Relaxed structures: bilayer InGeTe

The layers stand free in vacuum.

The bilayer (4 Ge, 4 In and 4 Te atoms), relaxed in r2SCAN+rVV10:
12
Lattice="4.1846 0 0 -2.0923 3.6239 0 0 0 37.8" pbc="T T F"
Te 2.092 1.208 8.306
In 0 0 9.745
Ge 0 0 12.365
Ge 0 2.416 13.139
In 0 2.416 15.758
Te 2.092 1.208 17.201
Te 0 2.416 20.599
In 2.092 1.208 22.042
Ge 2.092 1.208 24.661
Ge 0 0 25.435
In 0 0 28.055
Te 0 2.416 29.494

One layer alone (2 Ge, 2 In and 2 Te atoms), relaxed in r2SCAN+rVV10:
6
Lattice="4.1846 0 0 -2.0923 3.6239 0 0 0 37.8" pbc="T T F"
Te 0 2.416 20.6
In 2.092 1.208 22.04
Ge 2.092 1.208 24.66
Ge 0 0 25.435
In 0 0 28.055
Te 0 2.416 29.495
